Relaxed crystal structures

Sr6Nb7O21 (R-3), relaxed in r2SCAN:
{"group": "R-3", "cell": {"a": 15.024, "c": 6.953}, "sites": [["Sr", "18f", 0.0463, 0.2347, 0.1708], ["Nb", "3a", 0, 0, 0], ["Nb", "18f", 0.0471, 0.2364, 0.6667], ["O", "9d", 0.5, 0, 0.5], ["O", "18f", 0.0255, 0.1224, 0.8411], ["O", "18f", 0.0247, 0.6205, 0.8292], ["O", "18f", 0.0745, 0.8533, 0.4977]]}

Sr5Nb8O24 (Pm-3m), relaxed in r2SCAN:
{"group": "Pm-3m", "cell": {"a": 7.953}, "sites": [["Sr", "1a", 0, 0, 0], ["Sr", "1b", 0.5, 0.5, 0.5], ["Sr", "3c", 0, 0.5, 0.5], ["Nb", "8g", 0.2478, 0.2478, 0.2478], ["O", "12i", 0, 0.2506, 0.2506], ["O", "12j", 0.5, 0.2564, 0.2564]]}
